Relaxed structures from a DFT study of C on In's site at the antiphase boundary on (110) in InP (F-43m)

They can include metastable forms and reference structures, such as a clean host or a free molecule. Learned potentials proposed many of the starting structures, and made any amorphous part.

A guest at one site (CIn95P96, charge +1), relaxed in r2SCAN:
192
Lattice="0 11.8138 0 -12.5304 0 0 0 0 33.4291" pbc="T T T"
P 0.001 4.758 1.004
P -8.339 10.657 0.991
P -4.19 10.657 0.991
In -10.543 3.169 1.119
In -1.986 3.169 1.119
In -6.265 3.264 1.096
P -8.42 4.661 1.057
P -4.109 4.662 1.057
In -6.265 9.151 1.099
In -10.485 9.301 1.205
In -2.044 9.301 1.205
P 0.001 10.999 1.484
In -8.439 0.281 3.07
In -4.09 0.281 3.07
C 0.001 0.332 3.101
In -8.37 6.195 3.089
In -4.159 6.195 3.089
In 0.001 6.236 3.071
P -10.883 1.476 3.156
P -1.647 1.476 3.156
P -6.265 1.753 3.165
P -10.445 7.705 3.194
P -6.265 7.655 3.184
P -2.085 7.705 3.194
P 0.001 11.008 4.71
P -8.428 4.637 5.097
P -4.101 4.637 5.097
P 0 4.764 5.139
In -10.558 3.168 5.216
In -1.971 3.168 5.216
In -6.265 3.271 5.235
In -10.493 9.331 5.171
In -2.036 9.331 5.171
P -8.338 10.68 5.159
P -4.191 10.68 5.159
In -6.265 9.175 5.254
In 0 0.176 7.134
In -8.419 6.069 7.249
In -4.111 6.069 7.249
In -8.331 0.187 7.345
In -4.198 0.187 7.345
P -10.441 1.692 7.345
P -6.265 1.742 7.343
P -2.088 1.692 7.345
In 0.001 6.118 7.31
P -6.265 7.561 7.29
P -10.472 7.693 7.256
P -2.057 7.693 7.256
In 0 10.127 9.236
P -10.452 2.705 9.314
P -6.264 2.744 9.319
P -2.077 2.705 9.314
In -8.374 4.262 9.337
In -4.155 4.262 9.337
In 0.001 4.256 9.341
P -10.44 8.608 9.276
P -6.265 8.552 9.285
P -2.09 8.608 9.276
In -8.334 10.121 9.344
In -4.195 10.121 9.344
In -10.438 1.125 11.406
In -6.265 1.147 11.41
In -2.092 1.125 11.406
In -10.448 7.045 11.405
In -6.265 7.027 11.415
In -2.082 7.045 11.405
P 0.001 11.471 11.427
P -8.362 5.574 11.519
P -4.167 5.574 11.519
P 0.001 5.572 11.521
P -8.344 11.473 11.511
P -4.185 11.473 11.511
P -10.443 2.618 13.501
P -6.265 2.631 13.508
P -2.086 2.617 13.501
P -10.441 8.543 13.493
P -6.265 8.531 13.502
P -2.088 8.543 13.493
In -8.359 4.1 13.605
In -4.17 4.1 13.605
In 0.001 4.097 13.606
In -8.348 10.014 13.605
In -4.181 10.014 13.605
In 0.001 10.02 13.55
In -10.443 1.15 15.612
In -6.265 1.157 15.616
In -2.087 1.15 15.612
In -10.445 7.066 15.604
In -6.265 7.058 15.611
In -2.085 7.066 15.605
P -8.357 5.584 15.68
P -4.172 5.584 15.68
P 0 5.583 15.68
P -8.352 11.49 15.685
P -4.178 11.49 15.685
P 0 11.484 15.651
P -10.443 2.629 17.704
P -6.265 2.635 17.707
P -2.086 2.629 17.704
P -10.442 8.538 17.702
P -6.265 8.534 17.705
P -2.088 8.538 17.702
In -8.356 4.109 17.783
In -4.173 4.109 17.783
In 0.001 4.109 17.783
In -8.352 10.014 17.784
In -4.178 10.014 17.784
In 0.001 10.016 17.767
In -10.443 1.151 19.79
In -6.265 1.154 19.791
In -2.087 1.151 19.79
In -10.443 7.062 19.791
In -6.265 7.056 19.791
In -2.086 7.062 19.791
P -8.356 5.583 19.886
P -4.173 5.583 19.886
P 0 5.583 19.885
P -8.353 11.49 19.885
P -4.177 11.49 19.885
P 0 11.485 19.879
P -10.444 2.619 21.875
P -6.265 2.625 21.874
P -2.086 2.619 21.875
P -10.442 8.53 21.877
P -6.265 8.525 21.875
P -2.087 8.53 21.877
In -8.356 4.09 21.988
In -4.173 4.09 21.988
In 0 4.091 21.987
In -8.352 9.997 21.986
In -4.178 9.996 21.986
In 0 10 21.993
In -10.442 1.294 24.059
In -6.265 1.3 24.056
In -2.088 1.294 24.059
P -8.356 5.665 24.088
P -4.173 5.665 24.088
P 0 5.667 24.085
In -10.442 7.207 24.063
In -6.265 7.201 24.059
In -2.088 7.207 24.063
P -8.352 11.573 24.082
P -4.178 11.573 24.082
P 0 11.57 24.109
In -10.444 3.143 26.097
In -2.085 3.143 26.097
In -6.265 3.153 26.095
P -8.358 4.688 26.083
P -4.171 4.688 26.083
P 0 4.687 26.079
In -10.441 9.06 26.105
In -6.265 9.057 26.095
In -2.089 9.06 26.105
P -8.351 10.6 26.078
P -4.179 10.6 26.078
P 0 10.596 26.111
In 0 0.349 28.236
In -8.342 0.36 28.167
In -4.188 0.361 28.167
In -8.362 6.269 28.171
In -4.167 6.269 28.171
In 0.001 6.271 28.159
P -10.44 1.82 28.29
P -6.265 1.849 28.294
P -2.089 1.82 28.29
P -10.447 7.743 28.3
P -6.265 7.721 28.277
P -2.082 7.743 28.3
In -10.445 3.307 30.349
In -2.084 3.307 30.349
P -8.371 4.8 30.295
P -4.158 4.8 30.295
P 0 4.789 30.272
P -8.341 10.653 30.255
P -4.189 10.653 30.255
In -6.265 3.334 30.367
In -10.446 9.204 30.385
In -6.265 9.154 30.374
In -2.084 9.204 30.386
P 0 10.688 30.394
In -8.337 0.327 32.328
In -4.192 0.327 32.328
P -10.428 1.797 32.417
P -6.265 1.815 32.421
P -2.102 1.797 32.417
In -8.413 6.234 32.43
In -4.116 6.234 32.43
In 0.001 6.274 32.359
In 0.001 0.374 32.507
P -6.265 7.653 32.466
P -10.48 7.796 32.523
P -2.049 7.796 32.523

A guest at one site (CIn95P96, charge +1), relaxed in r2SCAN:
192
Lattice="0 11.8138 0 -12.5304 0 0 0 0 33.4291" pbc="T T T"
P -8.378 4.805 1.049
P -4.161 4.804 1.049
P -0.004 4.795 1.031
P -8.345 10.657 1.013
P -4.194 10.658 1.013
In -10.451 3.311 1.08
In -6.27 3.342 1.098
In -2.088 3.31 1.081
In -10.45 9.207 1.12
In -6.27 9.159 1.107
In -2.089 9.208 1.121
P -0.004 10.691 1.168
In -8.339 0.349 3.057
In -4.197 0.349 3.057
In -0.003 6.278 3.104
P -10.437 1.804 3.164
P -6.269 1.835 3.177
P -2.1 1.804 3.165
In -8.418 6.242 3.164
In -4.119 6.242 3.164
P -6.268 7.656 3.217
In -0.003 0.369 3.273
P -10.485 7.803 3.277
P -2.052 7.803 3.277
P -8.332 10.685 5.133
P -4.203 10.685 5.133
P -8.427 4.681 5.207
P -4.109 4.682 5.207
P -0.002 4.775 5.167
In -10.546 3.19 5.297
In -1.989 3.191 5.297
In -6.267 3.297 5.286
In -6.267 9.18 5.267
In -10.469 9.333 5.379
In -2.065 9.332 5.379
P -0.002 11.017 5.687
In -8.42 0.116 7.334
In -4.113 0.118 7.334
C -0.002 0.312 7.298
P -10.874 1.377 7.314
P -1.66 1.378 7.315
P -6.267 1.686 7.346
In -8.383 6.091 7.329
In -4.149 6.091 7.329
In -0.001 6.109 7.338
P -10.451 7.664 7.348
P -2.082 7.664 7.349
P -6.266 7.601 7.352
In -0.002 10.469 9.085
P -10.568 2.527 9.223
P -1.961 2.527 9.224
P -6.265 2.68 9.319
In -8.416 4.145 9.276
In -4.114 4.145 9.274
In 0.001 4.22 9.339
P -6.266 8.585 9.338
P -10.525 8.747 9.274
P -2.008 8.746 9.274
In -8.341 10.138 9.405
In -4.19 10.139 9.404
In -10.443 1.139 11.432
In -6.265 1.141 11.439
In -2.088 1.138 11.432
P -8.42 5.545 11.444
P -4.111 5.544 11.443
In -6.265 6.953 11.388
In -10.482 7.095 11.376
In -2.05 7.095 11.376
P 0 11.495 11.426
P 0 5.571 11.501
P -8.351 11.488 11.553
P -4.18 11.487 11.553
P -10.446 2.639 13.505
P -2.087 2.639 13.505
P -6.266 2.67 13.498
P -10.439 8.531 13.497
P -6.266 8.484 13.475
P -2.093 8.531 13.497
In -0.001 9.994 13.531
In -8.372 4.133 13.583
In -4.161 4.134 13.583
In -0.001 4.119 13.605
In -8.339 9.989 13.615
In -4.193 9.989 13.615
In -10.442 1.147 15.601
In -2.093 1.147 15.601
In -6.267 1.174 15.601
In -10.447 7.064 15.614
In -6.267 7.057 15.614
In -2.087 7.064 15.614
P -0.002 11.482 15.618
P -8.36 5.588 15.675
P -4.174 5.588 15.674
P -0.002 5.586 15.685
P -8.345 11.49 15.675
P -4.189 11.49 15.675
P -10.446 2.623 17.693
P -6.268 2.636 17.7
P -2.091 2.623 17.693
P -10.444 8.547 17.696
P -6.268 8.539 17.699
P -2.093 8.547 17.696
In -0.003 10.023 17.747
In -8.361 4.107 17.775
In -4.176 4.107 17.775
In -0.003 4.102 17.781
In -8.352 10.021 17.783
In -4.184 10.021 17.783
In -10.447 1.152 19.785
In -6.269 1.157 19.787
In -2.092 1.152 19.785
In -10.448 7.065 19.783
In -6.269 7.057 19.784
In -2.09 7.064 19.783
P -8.361 5.584 19.872
P -4.177 5.584 19.872
P -0.004 5.584 19.875
P -8.357 11.493 19.88
P -4.182 11.493 19.88
P -0.004 11.488 19.859
P -10.449 2.623 21.864
P -6.27 2.628 21.865
P -2.092 2.623 21.864
P -10.448 8.533 21.865
P -6.27 8.528 21.863
P -2.093 8.533 21.865
In -8.361 4.093 21.979
In -4.179 4.093 21.979
In -0.005 4.094 21.981
In -8.357 9.998 21.982
In -4.183 9.998 21.982
In -0.005 10.002 21.975
In -10.448 1.301 24.051
In -6.271 1.303 24.05
In -2.094 1.301 24.051
P -8.361 5.67 24.073
P -4.181 5.67 24.073
P -0.006 5.671 24.073
In -10.448 7.21 24.052
In -6.271 7.206 24.05
In -2.093 7.21 24.052
P -8.359 11.577 24.073
P -4.183 11.577 24.073
P -0.006 11.575 24.08
In -10.45 3.154 26.088
In -6.271 3.158 26.087
In -2.092 3.154 26.088
P -8.362 4.695 26.069
P -4.18 4.695 26.069
P -0.006 4.696 26.069
In -10.448 9.061 26.092
In -6.271 9.059 26.088
In -2.094 9.061 26.092
P -8.359 10.6 26.067
P -4.184 10.6 26.067
P -0.006 10.599 26.078
In -8.358 0.365 28.154
In -4.186 0.365 28.154
In -0.006 0.358 28.185
In -8.364 6.272 28.162
In -4.179 6.272 28.162
In -0.006 6.273 28.16
P -10.449 1.828 28.274
P -6.272 1.836 28.275
P -2.094 1.828 28.274
P -10.45 7.745 28.285
P -6.272 7.735 28.275
P -2.093 7.745 28.285
P -8.367 4.777 30.267
P -4.175 4.777 30.267
P -0.006 4.776 30.263
P -8.357 10.689 30.259
P -4.186 10.689 30.259
P -0.006 10.698 30.317
In -10.452 3.294 30.352
In -6.271 3.309 30.351
In -2.091 3.294 30.352
In -10.45 9.218 30.364
In -6.271 9.209 30.35
In -2.093 9.218 30.364
In -8.347 0.346 32.356
In -4.194 0.346 32.356
In -0.005 0.34 32.445
P -10.445 1.815 32.443
P -6.271 1.843 32.447
P -2.096 1.815 32.443
In -8.369 6.258 32.361
In -4.173 6.258 32.361
In -0.006 6.259 32.351
P -6.271 7.718 32.429
P -10.453 7.74 32.453
P -2.088 7.74 32.453

A guest at one site (CIn95P96, charge +1), relaxed in r2SCAN:
192
Lattice="0 11.8138 0 -12.5304 0 0 0 0 33.4291" pbc="T T T"
In -10.443 3.383 1.008
P -8.336 4.799 0.972
P -4.178 4.808 1.003
P -0.02 4.799 0.972
P -4.178 10.65 1.026
In -6.249 3.317 1.053
In -2.107 3.317 1.053
In -6.317 9.232 1.142
In -2.039 9.232 1.142
In -10.443 9.274 1.078
P -12.5 10.789 1.104
P -8.386 10.789 1.104
In -12.476 6.251 3.048
In -8.41 6.251 3.048
In -4.178 0.308 3.094
P -6.237 1.831 3.147
P -2.12 1.831 3.147
In -4.178 6.228 3.119
In -12.488 0.509 3.194
In -8.399 0.509 3.194
P -6.295 7.684 3.222
P -2.061 7.684 3.222
P -10.443 7.769 3.17
P -10.443 2.264 3.383
C -10.443 3.748 4.464
P -12.024 4.5 4.976
P -8.862 4.5 4.976
P -4.178 4.686 5.148
P -4.178 10.647 5.167
P -12.511 10.744 5.196
P -8.376 10.744 5.195
In -6.384 3.235 5.264
In -1.971 3.235 5.264
In -6.308 9.222 5.287
In -2.048 9.222 5.287
In -10.443 9.256 5.265
In -12.377 5.935 7.245
In -8.51 5.934 7.245
In -4.178 0.196 7.328
In -4.178 6.066 7.289
P -6.335 7.522 7.273
P -2.021 7.522 7.273
P -10.443 7.64 7.338
In -12.406 0.229 7.405
In -8.481 0.229 7.405
P -6.309 1.686 7.379
P -2.047 1.686 7.378
P -10.443 1.857 7.376
P -6.259 2.697 9.341
P -2.096 2.697 9.341
P -6.292 8.517 9.268
P -2.064 8.517 9.268
P -10.443 8.585 9.34
In -8.341 10.107 9.35
In -4.178 10.056 9.306
In -0.015 10.107 9.35
P -10.443 2.622 9.432
In -12.496 4.16 9.395
In -8.39 4.16 9.395
In -4.178 4.248 9.358
In -6.266 1.092 11.43
In -2.089 1.092 11.43
In -10.443 7.021 11.439
In -6.26 7.018 11.425
In -2.095 7.017 11.425
In -10.443 1.086 11.504
P -4.178 5.55 11.544
P -8.351 5.561 11.523
P -0.005 5.561 11.523
P -8.348 11.434 11.537
P -4.178 11.422 11.482
P -0.008 11.434 11.537
P -6.263 2.601 13.513
P -2.091 2.601 13.513
P -10.443 8.521 13.524
P -6.262 8.516 13.514
P -2.093 8.516 13.514
P -10.443 2.61 13.563
In -8.352 4.08 13.612
In -4.177 4.077 13.624
In -0.003 4.08 13.612
In -8.348 9.988 13.632
In -4.177 9.995 13.606
In -0.007 9.988 13.632
In -6.268 1.139 15.626
In -2.087 1.139 15.626
In -10.442 7.044 15.623
In -6.262 7.045 15.621
In -2.092 7.045 15.621
In -10.442 1.141 15.658
P -8.351 5.57 15.685
P -4.177 5.566 15.694
P -0.004 5.57 15.685
P -8.354 11.477 15.702
P -4.177 11.479 15.681
P 0 11.477 15.702
P -10.442 2.629 17.734
P -6.265 2.624 17.711
P -2.089 2.624 17.711
P -10.442 8.528 17.712
P -6.264 8.53 17.709
P -2.09 8.53 17.709
In -8.352 4.102 17.79
In -4.177 4.098 17.795
In -0.002 4.102 17.79
In -8.354 10.003 17.798
In -4.177 10.007 17.784
In 0 10.003 17.798
In -10.442 1.148 19.809
In -6.266 1.148 19.794
In -2.088 1.148 19.794
In -10.442 7.055 19.795
In -6.264 7.056 19.794
In -2.09 7.056 19.794
P -8.352 5.582 19.886
P -4.177 5.581 19.889
P -0.001 5.582 19.886
P -8.354 11.487 19.892
P -4.177 11.487 19.881
P 0 11.487 19.892
P -10.442 2.627 21.882
P -6.265 2.625 21.87
P -2.089 2.625 21.87
P -10.442 8.533 21.871
P -6.265 8.533 21.87
P -2.089 8.533 21.87
In -8.353 4.093 21.985
In -4.177 4.091 21.987
In -0.001 4.093 21.985
In -8.354 9.998 21.99
In -4.177 10 21.982
In -0.001 9.998 21.99
In -10.442 1.3 24.059
In -6.265 1.303 24.051
In -2.089 1.303 24.051
P -8.354 5.676 24.074
P -4.177 5.676 24.075
P 0 5.676 24.074
In -10.442 7.212 24.052
In -6.265 7.212 24.053
In -2.089 7.212 24.053
P -8.353 11.58 24.082
P -4.177 11.58 24.074
P -0.001 11.58 24.082
In -10.443 3.162 26.088
In -6.264 3.163 26.08
In -2.091 3.163 26.08
P -8.354 4.698 26.066
P -4.177 4.702 26.07
P -0.001 4.698 26.066
In -10.443 9.07 26.085
In -6.266 9.069 26.087
In -2.089 9.069 26.087
P -8.354 10.608 26.078
P -4.177 10.608 26.069
P -0.001 10.608 26.078
In -4.177 0.381 28.147
In -8.354 6.281 28.145
In -0.001 6.281 28.145
In -8.351 0.381 28.158
In -0.004 0.381 28.158
In -4.177 6.285 28.151
P -10.443 1.844 28.279
P -6.263 1.85 28.272
P -2.092 1.85 28.272
P -10.443 7.747 28.273
P -6.268 7.749 28.276
P -2.087 7.749 28.277
P -4.178 10.699 30.247
In -10.443 3.322 30.348
In -6.256 3.323 30.344
In -2.1 3.323 30.344
P -8.353 4.793 30.254
P -4.178 4.817 30.271
P -0.003 4.793 30.254
In -10.443 9.232 30.335
In -6.268 9.232 30.342
In -2.088 9.232 30.342
P -8.355 10.705 30.266
P 0 10.705 30.266
In -8.35 6.304 32.317
In -0.006 6.304 32.317
In -4.178 0.333 32.356
In -8.346 0.355 32.366
In -0.01 0.356 32.366
P -10.443 1.822 32.431
P -6.256 1.825 32.417
P -2.1 1.825 32.417
In -4.178 6.312 32.36
P -10.443 7.771 32.436
P -6.278 7.786 32.451
P -2.078 7.786 32.451

A guest at one site (CIn95P96, charge +1), relaxed in r2SCAN:
192
Lattice="0 11.8138 0 -12.5304 0 0 0 0 33.4291" pbc="T T T"
P -8.464 4.671 1.043
P -0.049 4.716 1.017
P -4.205 4.761 1.013
P -8.308 10.653 0.98
P -4.158 10.693 1.037
In -10.569 3.147 1.093
In -6.304 3.297 1.072
In -10.39 9.207 1.15
In -6.216 9.169 1.085
In -2.149 3.234 1.188
In -2.019 9.305 1.243
P -12.386 10.924 1.5
In -8.376 0.268 3.064
In -4.177 0.429 3.073
P -10.802 1.378 3.147
In -12.526 6.205 3.072
In -8.373 6.186 3.085
In -4.211 6.233 3.079
C -12.029 11.806 3.09
P -1.987 1.687 3.183
P -6.35 1.821 3.163
P -10.447 7.69 3.193
P -6.301 7.694 3.18
P -2.086 7.678 3.197
P -12.414 10.952 4.679
P -8.502 4.651 5.111
P -0.07 4.726 5.13
P -4.242 4.768 5.146
In -2.029 9.335 5.133
P -4.178 10.71 5.117
In -10.613 3.142 5.226
In -2.177 3.262 5.156
In -10.423 9.258 5.21
P -8.321 10.677 5.165
In -6.332 3.307 5.253
In -6.23 9.19 5.264
In -0.006 0.205 7.101
P -2.069 7.72 7.249
In -8.329 0.192 7.344
In -4.181 0.195 7.315
P -6.265 1.746 7.339
P -2.105 1.741 7.29
In -8.423 6.074 7.261
In -4.15 6.142 7.288
In -0.032 6.106 7.286
P -6.297 7.603 7.328
P -10.486 7.666 7.295
P -10.44 1.696 7.359
In -0.023 10.159 9.212
P -10.46 2.725 9.316
P -2.081 2.701 9.289
P -6.258 2.753 9.311
In -8.371 4.262 9.348
In -4.148 4.278 9.331
In -0.018 4.267 9.335
P -10.464 8.628 9.289
P -6.289 8.596 9.313
P -2.101 8.628 9.272
In -4.205 10.151 9.335
In -8.362 10.146 9.36
In -10.451 1.149 11.413
In -2.101 1.143 11.396
In -6.269 1.164 11.414
In -6.269 7.046 11.422
In -10.459 7.06 11.41
In -2.089 7.063 11.399
P -0.007 11.49 11.416
P -8.368 5.593 11.517
P -4.172 5.588 11.517
P -0.009 5.585 11.516
P -8.357 11.502 11.52
P -4.192 11.49 11.51
P -10.452 2.64 13.505
P -2.092 2.634 13.495
P -6.27 2.651 13.509
P -6.27 8.549 13.507
P -10.448 8.56 13.495
P -2.093 8.56 13.489
In -0.006 10.039 13.542
In -8.365 4.118 13.605
In -4.174 4.118 13.605
In -0.009 4.117 13.605
In -8.355 10.031 13.607
In -4.186 10.031 13.604
In -10.448 1.167 15.612
In -6.268 1.174 15.616
In -2.09 1.168 15.608
In -10.449 7.083 15.606
In -6.268 7.075 15.614
In -2.089 7.085 15.603
P -0.004 11.5 15.646
P -8.362 5.603 15.68
P -4.175 5.602 15.68
P -0.005 5.602 15.679
P -8.356 11.508 15.686
P -4.181 11.508 15.683
P -10.446 2.645 17.704
P -2.088 2.644 17.703
P -6.266 2.652 17.706
P -10.444 8.555 17.702
P -6.266 8.551 17.707
P -2.09 8.555 17.702
In -8.359 4.125 17.781
In -4.174 4.126 17.782
In -0.002 4.126 17.782
In -8.354 10.03 17.784
In -4.18 10.031 17.783
In -0.002 10.033 17.764
In -10.443 1.166 19.789
In -6.264 1.17 19.79
In -2.086 1.166 19.79
In -10.444 7.077 19.79
In -6.264 7.071 19.79
In -2.086 7.078 19.791
P -8.356 5.598 19.884
P -4.172 5.598 19.885
P 0 5.598 19.884
P -8.352 11.506 19.884
P -4.177 11.506 19.884
P 0 11.5 19.878
P -10.442 2.633 21.874
P -6.262 2.639 21.872
P -2.083 2.631 21.877
P -10.44 8.545 21.875
P -6.262 8.54 21.872
P -2.086 8.545 21.878
In -12.529 4.105 21.986
In -8.354 4.104 21.984
In -4.17 4.104 21.986
In -12.528 10.015 21.992
In -8.349 10.01 21.983
In -4.176 10.011 21.984
In -10.438 1.305 24.056
In -6.26 1.312 24.054
In -2.083 1.307 24.062
P -12.527 5.679 24.085
P -8.351 5.678 24.083
P -4.168 5.677 24.086
In -10.438 7.219 24.059
In -6.26 7.213 24.056
In -2.083 7.22 24.063
P -12.526 11.581 24.111
P -8.347 11.585 24.079
P -4.173 11.585 24.082
In -10.44 3.157 26.09
In -6.257 3.165 26.093
In -2.08 3.152 26.104
P -12.526 4.699 26.078
P -8.352 4.699 26.077
P -4.165 4.699 26.08
In -10.436 9.07 26.101
In -6.258 9.067 26.091
In -2.082 9.069 26.109
P -12.525 10.605 26.113
P -8.345 10.609 26.073
P -4.172 10.608 26.076
In -12.526 0.358 28.241
In -8.337 0.376 28.157
In -4.176 0.364 28.17
In -12.527 6.277 28.164
In -8.35 6.28 28.165
In -4.154 6.272 28.172
P -10.437 1.83 28.279
P -2.083 1.829 28.298
P -6.253 1.852 28.287
P -10.442 7.748 28.292
P -6.252 7.729 28.271
P -2.074 7.755 28.305
P -8.343 10.667 30.24
In -10.436 3.322 30.333
P -12.528 4.79 30.275
P -8.349 4.793 30.275
P -4.138 4.804 30.294
P -4.178 10.663 30.261
In -6.241 3.332 30.363
In -2.07 3.29 30.38
In -10.446 9.216 30.372
In -6.265 9.18 30.355
In -2.072 9.214 30.396
P -12.525 10.708 30.408
In -8.309 0.328 32.32
In -4.158 0.324 32.348
P -10.399 1.8 32.392
P -6.24 1.815 32.42
In -8.397 6.224 32.404
In -0.009 6.248 32.382
In -4.133 6.291 32.395
P -6.28 7.689 32.441
In -12.501 0.396 32.528
P -2.087 1.815 32.477
P -10.47 7.754 32.473
P -2.036 7.814 32.539

A guest at one site (CIn95P96, charge +1), relaxed in r2SCAN:
192
Lattice="0 11.8138 0 -12.5304 0 0 0 0 33.4291" pbc="T T T"
C -10.444 3.289 1.029
P -12.09 4.434 0.998
P -8.798 4.433 0.998
P -4.18 4.722 1.003
P -4.179 10.619 0.996
P -8.354 10.659 0.996
P -0.003 10.659 0.996
In -6.35 3.244 1.077
In -2.008 3.245 1.077
In -10.444 9.193 1.082
In -6.279 9.151 1.076
In -2.078 9.152 1.075
P -10.444 2.145 2.659
In -12.483 0.463 2.949
In -8.404 0.462 2.95
In -12.423 6.124 3.026
In -8.465 6.123 3.026
In -4.178 0.309 3.055
In -4.179 6.231 3.06
P -6.339 7.621 3.123
P -2.018 7.621 3.122
P -6.254 1.812 3.176
P -2.103 1.813 3.176
P -10.444 7.721 3.17
P -12.488 10.78 5.047
P -8.4 10.78 5.048
In -10.443 3.328 5.104
P -8.348 4.76 5.15
P -4.178 4.783 5.147
P -0.008 4.76 5.149
P -4.179 10.628 5.101
In -6.331 9.223 5.177
In -2.026 9.222 5.177
In -10.444 9.26 5.246
In -6.252 3.307 5.272
In -2.104 3.307 5.272
P -10.444 1.72 7.243
In -8.356 0.192 7.29
In -4.179 0.163 7.294
In -0.002 0.191 7.29
P -6.26 1.722 7.331
P -2.098 1.721 7.331
In -12.527 6.124 7.319
In -8.36 6.125 7.319
In -4.179 6.147 7.309
P -10.444 7.67 7.321
P -6.284 7.675 7.303
P -2.073 7.675 7.303
P -10.444 2.716 9.242
P -6.258 2.72 9.313
P -2.1 2.72 9.312
In -8.354 4.252 9.335
In -4.179 4.277 9.342
In -0.005 4.252 9.334
P -10.444 8.631 9.322
P -6.273 8.628 9.31
P -2.084 8.627 9.31
In -8.357 10.166 9.343
In -0.001 10.166 9.342
In -4.178 10.156 9.351
In -10.444 1.159 11.386
In -6.262 1.152 11.418
In -2.095 1.152 11.418
In -10.445 7.047 11.417
In -6.273 7.05 11.413
In -2.085 7.049 11.413
P -8.359 5.575 11.518
P -4.179 5.588 11.528
P 0 5.574 11.518
P -8.356 11.503 11.514
P -4.179 11.491 11.524
P -0.002 11.503 11.514
P -10.444 2.638 13.499
P -6.265 2.642 13.515
P -2.091 2.642 13.515
P -10.444 8.548 13.508
P -6.271 8.548 13.507
P -2.086 8.548 13.507
In -8.356 4.115 13.611
In -4.178 4.119 13.614
In -0.001 4.115 13.611
In -8.358 10.029 13.602
In -4.178 10.021 13.609
In 0.001 10.029 13.602
In -10.443 1.167 15.614
In -6.265 1.165 15.619
In -2.091 1.165 15.619
In -10.443 7.075 15.617
In -6.269 7.076 15.616
In -2.086 7.076 15.616
P -8.356 5.595 15.691
P -4.178 5.601 15.692
P 0.001 5.595 15.691
P -8.355 11.503 15.688
P -4.178 11.499 15.691
P -0.001 11.503 15.688
P -10.442 2.64 17.719
P -6.265 2.643 17.714
P -2.09 2.643 17.714
P -10.442 8.549 17.715
P -6.268 8.549 17.715
P -2.086 8.549 17.715
In -8.355 4.12 17.79
In -4.177 4.123 17.79
In 0 4.12 17.79
In -8.355 10.029 17.789
In -4.177 10.024 17.789
In 0.001 10.029 17.789
In -10.443 1.165 19.81
In -6.264 1.161 19.794
In -2.09 1.161 19.794
In -10.443 7.072 19.799
In -6.269 7.072 19.8
In -2.086 7.072 19.799
P -8.356 5.592 19.896
P -4.177 5.598 19.894
P 0.001 5.592 19.896
P -8.355 11.501 19.895
P -4.177 11.497 19.893
P 0 11.501 19.895
P -10.443 2.628 21.907
P -6.265 2.631 21.878
P -2.091 2.631 21.878
P -10.443 8.539 21.887
P -6.27 8.539 21.888
P -2.086 8.539 21.888
In -8.354 4.096 21.992
In -4.178 4.101 21.989
In -0.001 4.096 21.992
In -8.357 10.012 21.996
In -4.178 10.004 21.992
In 0.001 10.012 21.996
In -10.443 1.313 24.101
In -6.261 1.31 24.06
In -2.094 1.31 24.06
P -12.528 5.661 24.098
P -8.358 5.661 24.098
P -4.178 5.677 24.09
In -10.443 7.203 24.063
In -6.272 7.206 24.067
In -2.083 7.206 24.066
P -8.354 11.59 24.1
P -4.177 11.578 24.091
P -0.001 11.59 24.1
In -6.253 3.158 26.101
In -2.103 3.158 26.101
P -8.353 4.689 26.095
P -4.178 4.719 26.093
P -0.002 4.689 26.096
In -10.443 9.065 26.091
In -6.274 9.063 26.102
In -2.08 9.062 26.102
P -12.527 10.606 26.09
P -8.358 10.606 26.09
P -4.177 10.587 26.078
In -10.443 3.145 26.18
In -4.177 0.313 28.185
In -12.529 0.356 28.189
In -8.356 0.356 28.189
In -12.526 6.287 28.159
In -8.359 6.287 28.159
In -4.177 6.313 28.173
P -6.254 1.803 28.275
P -2.1 1.803 28.275
P -10.442 7.761 28.292
P -6.285 7.768 28.308
P -2.069 7.768 28.309
P -10.443 1.823 28.397
P -8.348 4.757 30.241
P -4.178 4.778 30.241
P -0.007 4.758 30.241
In -6.254 3.294 30.325
In -2.102 3.294 30.325
P -4.178 10.609 30.294
P -12.5 10.752 30.347
P -8.387 10.752 30.347
In -10.443 9.233 30.367
In -6.326 9.188 30.428
In -2.029 9.188 30.428
In -10.443 3.33 30.475
In -4.178 0.303 32.351
P -6.249 1.817 32.409
P -2.108 1.817 32.41
In -12.426 6.124 32.385
In -8.461 6.123 32.385
In -4.179 6.216 32.357
P -10.444 7.718 32.429
In -12.491 0.452 32.452
In -8.395 0.451 32.452
P -6.334 7.607 32.471
P -2.023 7.606 32.471
P -10.444 2.135 32.843
